Relaxed structures: HgI2 on HfS2

In the stack, the two sheets are strained by up to about 3% to share a cell.

The stack (Hf18Hg11I22S36), relaxed in r2SCAN+rVV10:
87
Lattice="9.6744 0 0 4.0059 21.4128 0 0 0 24.0046" pbc="T T F"
S 7.602 0.396 7.007
S 1.375 1.586 7.005
S 4.821 2.778 7.007
S 8.269 3.968 7.007
S 2.043 5.157 7.007
S 5.489 6.345 7.01
S 8.937 7.535 7.009
S 2.71 8.724 7.008
S 6.156 9.913 7.009
S 9.604 11.104 7.007
S 3.378 12.294 7.006
S 6.825 13.483 7.008
S 10.273 14.673 7.008
S 4.046 15.863 7.008
S 7.492 17.052 7.01
S 10.94 18.241 7.009
S 4.714 19.43 7.008
S 8.159 20.619 7.009
Hf 0.001 -0.001 8.436
Hf 3.446 1.189 8.436
Hf 6.894 2.38 8.435
Hf 0.668 3.569 8.436
Hf 4.115 4.758 8.439
Hf 7.563 5.947 8.439
Hf 1.336 7.137 8.438
Hf 4.782 8.327 8.44
Hf 8.229 9.518 8.439
Hf 2.003 10.708 8.438
Hf 5.45 11.896 8.438
Hf 8.898 13.085 8.437
Hf 2.671 14.274 8.436
Hf 6.117 15.464 8.438
Hf 9.565 16.655 8.439
Hf 3.339 17.845 8.44
Hf 6.786 19.034 8.44
Hf 10.233 20.223 8.438
S 5.522 0.796 9.857
S 8.967 1.981 9.85
S 2.739 3.168 9.861
S 6.187 4.36 9.871
S 9.635 5.551 9.872
S 3.407 6.739 9.876
S 6.855 7.931 9.872
S 10.3 9.123 9.865
S 4.072 10.31 9.864
S 7.521 11.499 9.868
S 10.97 12.689 9.868
S 4.746 13.877 9.866
S 8.194 15.065 9.864
S 11.638 16.255 9.867
S 5.411 17.445 9.874
S 8.858 18.636 9.875
S 12.305 19.827 9.872
S 6.079 21.017 9.869
I 5.145 0.166 13.409
I 9.03 2.118 13.414
I 3.239 4.067 13.406
I 7.12 6.01 13.399
I 11.003 7.953 13.401
I 5.213 9.901 13.402
I 9.093 11.849 13.401
I 3.296 13.797 13.401
I 7.178 15.746 13.402
I 11.062 17.692 13.399
I 5.27 19.634 13.4
Hg 0.311 0.169 15.21
Hg 4.192 2.117 15.212
Hg 8.074 4.067 15.211
Hg 2.282 6.012 15.208
Hg 6.164 7.956 15.207
Hg 10.049 9.903 15.209
Hg 4.254 11.85 15.209
Hg 8.135 13.797 15.208
Hg 12.019 15.743 15.208
Hg 6.227 17.688 15.209
Hg 10.109 19.635 15.21
I 2.251 1.143 17.011
I 6.133 3.09 17.011
I 10.016 5.036 17.011
I 4.224 6.984 17.011
I 8.106 8.93 17.01
I 2.314 10.876 17.01
I 6.195 12.823 17.01
I 10.076 14.77 17.01
I 4.284 16.716 17.01
I 8.167 18.662 17.011
I 12.049 20.609 17.011
